Relaxed structures: Al0.125Ga0.875N/GaN on In0.1875Ga0.8125N(0001)

Each layer is strained to the substrate's lattice, and an alloy is one quasirandom cell.

Bulk Al0.125Ga0.875N, strained in its (0001) plane (Al0.125Ga0.875N), relaxed in r2SCAN+rVV10:
{"group": "Cm", "cell": {"a": 11.258, "b": 6.5, "c": 10.192, "beta": 90.0}, "sites": [["Al", "2a", 0.1669, 0, 0.1242], ["Al", "2a", 0.3328, 0, 0.3718], ["Ga", "2a", 0.1665, 0.5, 0.623], ["Ga", "2a", 0.1666, 0.5, 0.123], ["Ga", "2a", 0.1672, 0, 0.6221], ["Ga", "2a", 0.3331, 0, 0.8742], ["Ga", "2a", 0.3335, 0.5, 0.3729], ["Ga", "2a", 0.3335, 0.5, 0.873], ["Ga", "4b", 0.0834, 0.2493, 0.8741], ["Ga", "4b", 0.0836, 0.2492, 0.372], ["Ga", "4b", 0.4164, 0.2488, 0.622], ["Ga", "4b", 0.4166, 0.2495, 0.1239], ["N", "2a", 0.1664, 0.5, 0.8154], ["N", "2a", 0.1667, 0.5, 0.3143], ["N", "2a", 0.1669, 0, 0.8139], ["N", "2a", 0.1705, 0, 0.311], ["N", "2a", 0.3295, 0, 0.0663], ["N", "2a", 0.3331, 0, 0.5585], ["N", "2a", 0.3333, 0.5, 0.5648], ["N", "2a", 0.3336, 0.5, 0.0649], ["N", "4b", 0.0834, 0.2497, 0.5639], ["N", "4b", 0.0851, 0.244, 0.0669], ["N", "4b", 0.4149, 0.2445, 0.3162], ["N", "4b", 0.4167, 0.2492, 0.8145]]}

A superlattice of the two layers (4 Al, 44 Ga and 48 N atoms), relaxed in r2SCAN:
96
Lattice="6.5 0 0 -3.25 5.6292 0 0 0 30.6746" pbc="T T T"
N 1.586 0.958 0.678
N 4.914 0.958 0.678
N 0 3.71 0.67
N 3.25 3.756 0.659
Al 0 1.88 1.263
Ga 3.25 1.875 1.252
Ga -1.621 4.69 1.261
Ga 1.621 4.69 1.261
N 0 1.92 3.167
N 3.25 1.877 3.202
N -1.589 4.67 3.221
N 1.589 4.67 3.221
Ga 1.619 0.941 3.788
Ga 4.881 0.941 3.788
Al 0 3.747 3.789
Ga 3.25 3.754 3.801
N 1.623 0.939 5.745
N 4.877 0.939 5.745
N 0 3.75 5.692
N 3.25 3.753 5.756
Ga 0 1.883 6.34
Ga 3.25 1.874 6.349
Ga -1.617 4.689 6.338
Ga 1.617 4.689 6.338
N 0 1.879 8.296
N 3.25 1.872 8.31
N -1.619 4.691 8.302
N 1.619 4.691 8.302
Ga 1.62 0.939 8.911
Ga 4.88 0.939 8.911
Ga 0 3.749 8.913
Ga 3.25 3.755 8.897
N 1.586 0.957 10.877
N 4.914 0.958 10.877
N 0 3.71 10.873
N 3.25 3.756 10.854
Ga 3.25 1.875 11.448
Al 0 1.879 11.462
Ga -1.623 4.69 11.46
Ga 1.622 4.69 11.46
N 0 1.921 13.367
N 3.25 1.876 13.399
N -1.588 4.67 13.421
N 1.588 4.67 13.421
Ga 1.619 0.941 13.991
Ga 4.881 0.941 13.991
Al 0 3.746 13.989
Ga 3.25 3.754 13.999
N 1.622 0.939 15.947
N 4.878 0.939 15.947
N 0 3.749 15.894
N 3.25 3.753 15.952
Ga 0 1.884 16.546
Ga 3.25 1.876 16.549
Ga -1.617 4.687 16.541
Ga 1.617 4.687 16.541
N 0 1.879 18.507
N 3.25 1.876 18.507
N -1.622 4.69 18.503
N 1.622 4.69 18.503
Ga 1.625 0.938 19.109
Ga 4.875 0.938 19.109
Ga 0 3.753 19.117
Ga 3.25 3.753 19.107
N 1.625 0.938 21.071
N 4.875 0.938 21.071
N 0 3.753 21.077
N 3.25 3.754 21.07
Ga 0 1.876 21.679
Ga 3.25 1.877 21.676
Ga -1.626 4.691 21.679
Ga 1.626 4.691 21.679
N 0 1.876 23.642
N 3.25 1.877 23.639
N -1.626 4.691 23.642
N 1.626 4.691 23.642
Ga 1.626 0.938 24.247
Ga 4.874 0.938 24.247
Ga 0 3.753 24.248
Ga 3.25 3.752 24.25
N 1.626 0.938 26.21
N 4.874 0.938 26.21
N 0 3.753 26.21
N 3.25 3.752 26.214
Ga 0 1.876 26.813
Ga 3.25 1.875 26.82
Ga -1.624 4.692 26.818
Ga 1.624 4.692 26.818
N 0 1.876 28.771
N 3.25 1.874 28.784
N -1.623 4.693 28.78
N 1.623 4.693 28.78
Ga 1.62 0.939 29.388
Ga 4.88 0.939 29.388
Ga 0 3.749 29.384
Ga 3.25 3.754 29.38

A superlattice of the two layers (3 Al, 45 Ga and 48 N atoms), relaxed in r2SCAN:
96
Lattice="6.5 0 0 -3.25 5.6292 0 0 0 30.6746" pbc="T T T"
N 3.25 1.877 0.648
N 0 1.919 0.666
N -1.589 4.67 0.667
N 1.589 4.67 0.667
Ga 1.626 0.937 1.248
Ga 4.874 0.937 1.248
Al 0 3.754 1.247
Ga 3.25 3.754 1.25
N 0 3.754 3.148
N 1.626 0.939 3.203
N 4.874 0.939 3.203
N 3.25 3.753 3.207
Ga 0 1.884 3.79
Ga 3.25 1.875 3.808
Ga -1.618 4.689 3.795
Ga 1.618 4.689 3.795
N 0 1.879 5.746
N 3.25 1.874 5.767
N -1.62 4.691 5.756
N 1.62 4.691 5.756
Ga 1.62 0.939 6.364
Ga 4.88 0.939 6.364
Ga 0 3.749 6.365
Ga 3.25 3.756 6.353
N 1.585 0.958 8.328
N 4.915 0.958 8.328
N 0 3.71 8.322
N 3.25 3.757 8.308
Al 0 1.88 8.912
Ga 3.25 1.875 8.898
Ga -1.621 4.69 8.911
Ga 1.621 4.69 8.911
N 0 1.92 10.814
N 3.25 1.876 10.848
N -1.588 4.67 10.869
N 1.588 4.67 10.869
Ga 1.619 0.941 11.437
Ga 4.881 0.941 11.437
Al 0 3.746 11.438
Ga 3.25 3.754 11.445
N 0 3.749 13.339
N 1.622 0.939 13.392
N 4.878 0.939 13.392
N 3.25 3.753 13.398
Ga 0 1.882 13.99
Ga 3.25 1.876 13.993
Ga -1.619 4.687 13.985
Ga 1.619 4.687 13.985
N 0 1.879 15.947
N 3.25 1.876 15.949
N -1.622 4.689 15.944
N 1.622 4.689 15.944
Ga 1.625 0.937 16.549
Ga 4.875 0.937 16.549
Ga 3.25 3.753 16.548
Ga 0 3.753 16.555
N 1.625 0.938 18.508
N 4.875 0.938 18.508
N 0 3.753 18.512
N 3.25 3.753 18.507
Ga 0 1.876 19.113
Ga 3.25 1.876 19.111
Ga -1.625 4.691 19.114
Ga 1.625 4.691 19.114
N 0 1.876 21.072
N 3.25 1.876 21.071
N -1.625 4.691 21.073
N 1.625 4.691 21.073
Ga 1.625 0.938 21.677
Ga 4.875 0.938 21.677
Ga 0 3.753 21.677
Ga 3.25 3.752 21.677
N 1.626 0.938 23.637
N 4.874 0.938 23.637
N 0 3.753 23.637
N 3.25 3.752 23.637
Ga 0 1.876 24.242
Ga 3.25 1.876 24.245
Ga -1.625 4.691 24.242
Ga 1.625 4.691 24.242
N 0 1.876 26.202
N 3.25 1.876 26.208
N -1.625 4.691 26.203
N 1.625 4.691 26.203
Ga 1.623 0.938 26.811
Ga 4.877 0.938 26.811
Ga 0 3.752 26.805
Ga 3.25 3.754 26.811
N 1.623 0.936 28.772
N 4.877 0.936 28.772
N 0 3.754 28.762
N 3.25 3.756 28.773
Ga 0 1.88 29.38
Ga 3.25 1.876 29.369
Ga -1.622 4.689 29.378
Ga 1.622 4.689 29.378
